Relaxed point defects in Cu7Ag (Fm-3m)

Each is one defect in a periodic cell, named by the atoms that it adds and removes. Nearby atoms may have rearranged, and its site needn't be the most stable one. Unless it was free, the lattice is the bulk crystal's, which may come from another functional.

One interstitial Be atom (Ag8BeCu56), relaxed in r2SCAN with the lattice free:
65
Lattice="7.3491 0 -7.3491 -7.3491 -7.3491 0 0 7.3491 -7.3491" pbc="T T T"
Cu 1.838 0.043 -12.85
Cu 7.309 5.514 -12.85
Cu 1.838 1.82 -11.072
Cu 5.531 5.514 -11.072
Ag -0.008 0.01 -11.04
Ag 3.655 3.696 -11.026
Cu -3.435 -1.828 -9.201
Cu -0.014 -1.828 -9.201
Cu -1.818 0.043 -9.194
Cu 1.83 0.016 -9.201
Cu 5.479 0.043 -9.209
Cu -0.041 1.82 -9.194
Cu 3.701 1.82 -9.209
Cu 7.309 1.872 -9.209
Cu 1.83 3.437 -9.201
Cu 5.531 3.65 -9.209
Be 1.83 5.521 -9.201
Ag -0.008 -3.667 -7.363
Cu 1.83 -1.828 -7.357
Ag -3.694 -0.004 -7.377
Cu -0.011 0.013 -7.36
Ag 3.669 0.01 -7.363
Cu 5.505 1.846 -7.355
Ag 0.006 3.696 -7.377
Cu 3.66 3.691 -7.372
Cu 1.838 -5.477 -7.33
Cu -1.818 -1.821 -7.33
Cu 5.479 -1.835 -7.33
Cu -1.844 1.846 -7.35
Cu 1.823 1.82 -7.33
Cu -5.519 -1.828 -7.117
Cu 1.838 -3.699 -5.553
Cu -0.041 -1.821 -5.553
Cu 3.701 -1.835 -5.553
Cu 1.823 0.043 -5.553
Cu -0.016 -5.503 -5.527
Cu -1.844 -3.674 -5.527
Cu -3.648 -1.821 -5.501
Cu -1.844 0.023 -5.527
Cu 5.505 0.018 -5.527
Cu -3.667 1.846 -5.527
Cu -0.021 1.846 -5.527
Cu 3.677 1.846 -5.527
Cu 1.823 3.65 -5.501
Cu -1.844 3.669 -5.527
Cu 1.83 -1.828 -3.936
Cu -1.844 -5.503 -3.698
Ag -3.68 -3.667 -3.691
Cu 0.001 -3.658 -3.682
Cu -5.519 -1.828 -3.697
Cu -1.87 -1.821 -3.723
Cu -3.678 0.013 -3.693
Ag 0.006 -0.004 -3.677
Cu 3.66 0.001 -3.682
Cu -1.844 1.846 -3.704
Cu 1.823 1.872 -3.723
Cu -0.011 3.68 -3.693
Cu -5.519 -7.093 -1.852
Cu -5.519 -3.673 -1.852
Cu -3.674 -1.828 -1.852
Cu -0.254 -1.828 -1.852
Cu -3.648 -5.477 -1.845
Cu -1.87 -3.699 -1.845
Cu -3.678 -3.669 -0.011
Cu 0.001 0.001 -0.023
